Relaxed structures: I4/mmm K2HgO2(001) on C2/c Ta2O5(110)

5 cells of K2HgO2(001) on 2 of Ta2O5(110), with [1-10] along [001]; the film is strained by +1.7% and −2.9% in the plane and +0.5% along its normal. The learned potential PET-MAD placed the film on the substrate, for up to three pairs of terminations. DFT then relaxed up to 6 Å on each side of the interface, with the rest of the substrate held and the rest of the film rigid, and the same atoms of each slab alone.

The interface (15 Hg, 30 K, 110 O and 32 Ta atoms), relaxed in r2SCAN+rVV10:
187
Lattice="5.5109 0 0 2.3409 13.3096 0 0 0 51.2" pbc="T T F"
O 6.576 6.513 6.602
O 4.991 13.168 6.602
O 2.091 3.45 6.735
O 6.016 10.105 6.735
Ta 2.144 1.623 7.249
Ta 6.07 8.278 7.249
O 5.141 3.926 7.656
O 3.556 10.581 7.656
O 0.434 1.407 7.755
Ta 1.289 5.003 7.845
O 4.36 8.062 7.755
Ta 5.215 11.658 7.845
O 3.337 1.763 8.612
O 1.752 8.418 8.612
O 2.851 5.627 8.692
O 6.777 12.282 8.692
Ta 4.984 2.69 9.078
Ta 3.399 9.345 9.078
O 5.647 5.959 9.169
O 4.062 12.613 9.169
O 1.294 3.523 9.504
O 5.22 10.177 9.504
O 4.011 3.858 10.238
Ta 4.089 6.007 10.213
O 2.426 10.512 10.238
Ta 2.504 12.662 10.213
O 5.396 1.186 10.316
O 3.811 7.841 10.316
O 2.562 1.565 11.236
O 6.488 8.22 11.236
Ta 2.196 3.437 11.282
O 2.304 5.546 11.335
Ta 6.122 10.092 11.282
O 6.23 12.2 11.335
O 5.046 5.787 12.014
O 3.461 12.442 12.014
O 0.659 3.413 12.275
O 4.585 10.068 12.275
Ta 2.908 0.199 12.5
Ta 1.323 6.854 12.5
O 3.414 3.611 12.783
O 1.829 10.266 12.783
O 4.437 0.906 13.252
O 2.852 7.561 13.252
Ta 4.943 4.319 13.536
Ta 3.358 10.973 13.536
O 1.682 1.105 13.761
O 5.608 7.76 13.761
O 1.221 5.385 14.021
O 5.146 12.04 14.021
O 3.976 5.638 14.669
O 2.391 12.293 14.669
Ta 5.664 1.094 14.794
O 5.304 2.971 14.843
Ta 4.079 7.749 14.794
O 3.719 9.626 14.843
O 2.548 3.305 15.7
Ta 2.188 5.182 15.749
O 6.474 9.96 15.7
Ta 6.114 11.837 15.749
O 3.876 0.638 15.873
O 2.291 7.293 15.873
O 1.12 0.891 16.521
O 5.046 7.546 16.521
O 6.17 5.171 16.781
O 4.585 11.826 16.781
Ta 2.908 1.957 17.007
Ta 6.834 8.612 17.007
O 3.414 5.37 17.29
O 7.34 12.024 17.29
O 4.437 2.665 17.759
O 2.852 9.319 17.759
Ta 4.943 6.077 18.043
Ta 3.358 12.732 18.043
O 1.682 2.863 18.268
O 5.608 9.518 18.268
O 2.806 0.489 18.528
O 6.731 7.144 18.528
O 5.546 0.732 19.196
O 3.968 7.389 19.187
Ta 5.654 2.867 19.279
Ta 4.085 9.511 19.294
O 3.708 11.386 19.34
O 5.284 4.732 19.351
Ta 3.801 0.207 20.259
O 2.479 5.033 20.303
Ta 2.194 6.878 20.277
O 6.447 11.69 20.322
O 3.861 2.427 20.369
O 2.292 9.088 20.368
O 1.049 2.708 21.028
O 5.003 9.401 21.04
O 2.202 0.227 21.24
O 6.131 6.92 21.265
Ta 2.887 3.568 21.559
Ta 6.858 10.203 21.592
O 4.929 0.525 21.836
O 3.369 7.196 21.796
O 4.367 4.417 22.358
O 2.836 11.04 22.431
Ta 1.067 1.147 22.518
Ta 4.964 7.806 22.579
O 2.694 2.227 22.915
O 6.647 8.878 22.935
O 1.773 4.7 23.019
O 5.814 11.405 23.057
O 5.695 2.494 23.735
Ta 5.659 4.43 23.748
O 4.186 9.19 23.77
Ta 4.185 11.159 23.779
O 5.125 6.439 23.898
O 3.677 13.147 23.906
K 3.897 0.557 24.508
K 2.829 5.444 25.35
K 7.153 10.116 25.289
O 5.806 4.521 25.672
O 4.423 11.026 25.679
K 0.865 1.645 26.026
K 4.889 7.954 25.988
O 2.166 7.792 26.414
O 3.415 2.911 26.521
O 7.243 12.506 26.461
Hg 5.325 4.767 27.636
Hg 4.556 10.909 27.69
Hg 2.777 2.701 28.348
Hg 7.343 12.895 28.347
Hg 2.151 7.819 28.353
O 5.002 5.149 29.545
O 4.742 10.563 29.618
O 2.265 2.536 30.249
O 2.14 7.844 30.32
O 7.463 13.187 30.296
K 5.076 2.521 30.513
K 2.238 5.183 30.513
K 4.91 7.845 30.513
K 2.072 10.507 30.513
K 4.744 13.169 30.513
K 2.32 2.521 32.759
K 4.993 5.183 32.759
K 2.154 7.845 32.759
K 4.827 10.507 32.759
K 7.499 13.169 32.759
O 5.076 2.521 33.164
O 2.238 5.183 33.164
O 4.91 7.845 33.164
O 2.072 10.507 33.164
O 4.745 13.168 33.164
Hg 5.075 2.52 35.151
Hg 2.236 5.182 35.151
Hg 4.909 7.844 35.151
Hg 2.071 10.506 35.151
Hg 4.743 13.168 35.151
O 5.076 2.521 37.139
O 2.238 5.183 37.139
O 4.91 7.845 37.139
O 2.072 10.507 37.139
O 4.745 13.169 37.139
K 2.321 2.521 37.542
K 4.993 5.183 37.542
K 2.155 7.845 37.542
K 4.827 10.507 37.542
K 7.5 13.169 37.542
K 5.075 2.521 39.788
K 2.237 5.183 39.788
K 4.91 7.845 39.788
K 2.071 10.507 39.788
K 4.744 13.169 39.788
O 2.315 2.519 40.184
O 4.987 5.181 40.184
O 2.149 7.843 40.184
O 4.822 10.505 40.184
O 7.494 13.167 40.184
Hg 2.324 2.523 42.155
Hg 4.997 5.185 42.155
Hg 2.159 7.847 42.155
Hg 4.831 10.509 42.155
Hg 7.503 13.171 42.155
O 2.33 2.526 44.13
O 5.003 5.188 44.13
O 2.164 7.85 44.13
O 4.837 10.512 44.13
O 7.51 13.174 44.13
K 5.083 2.526 44.565
K 2.245 5.188 44.565
K 4.918 7.85 44.565
K 2.079 10.512 44.565
K 4.752 13.174 44.565

The strained slab of I4/mmm K2HgO2(001) alone (15 Hg, 30 K and 30 O atoms), relaxed in r2SCAN+rVV10:
75
Lattice="5.5109 0 0 2.3409 13.3096 0 0 0 32" pbc="T T F"
K 5.062 2.508 6.611
K 2.222 5.17 6.611
K 4.896 7.832 6.612
K 2.054 10.493 6.61
K 4.728 13.156 6.611
O 2.308 2.509 7.019
O 4.981 5.17 7.018
O 2.141 7.833 7.02
O 4.813 10.495 7.018
O 7.487 13.156 7.018
Hg 2.298 2.501 8.989
Hg 4.971 5.163 8.988
Hg 2.132 7.825 8.99
Hg 4.803 10.487 8.988
Hg 7.477 13.149 8.988
O 2.288 2.493 10.957
O 4.961 5.155 10.957
O 2.123 7.817 10.957
O 4.793 10.479 10.957
O 7.467 13.141 10.956
K 5.045 2.494 11.363
K 2.206 5.156 11.363
K 4.879 7.818 11.363
K 2.04 10.479 11.363
K 4.713 13.142 11.363
K 2.289 2.494 13.609
K 4.961 5.155 13.609
K 2.123 7.817 13.609
K 4.795 10.479 13.609
K 7.468 13.141 13.609
O 5.045 2.493 14.014
O 2.207 5.155 14.014
O 4.879 7.817 14.014
O 2.041 10.479 14.014
O 4.713 13.141 14.014
Hg 5.043 2.492 16.001
Hg 2.205 5.154 16.001
Hg 4.878 7.816 16.001
Hg 2.039 10.478 16.001
Hg 4.712 13.14 16.001
O 5.045 2.494 17.989
O 2.206 5.156 17.989
O 4.879 7.818 17.989
O 2.041 10.48 17.989
O 4.713 13.142 17.989
K 2.289 2.494 18.393
K 4.962 5.156 18.393
K 2.123 7.818 18.393
K 4.796 10.479 18.393
K 7.468 13.142 18.393
K 5.044 2.494 20.639
K 2.206 5.155 20.639
K 4.878 7.817 20.639
K 2.04 10.479 20.639
K 4.713 13.141 20.639
O 2.284 2.492 21.034
O 4.956 5.154 21.034
O 2.118 7.816 21.034
O 4.79 10.478 21.034
O 7.463 13.14 21.034
Hg 2.293 2.495 23.006
Hg 4.965 5.157 23.006
Hg 2.127 7.819 23.006
Hg 4.8 10.481 23.006
Hg 7.472 13.143 23.006
O 2.299 2.499 24.98
O 4.971 5.16 24.98
O 2.133 7.822 24.98
O 4.806 10.484 24.98
O 7.478 13.146 24.98
K 5.052 2.499 25.416
K 2.214 5.161 25.416
K 4.886 7.823 25.416
K 2.048 10.485 25.416
K 4.72 13.147 25.416
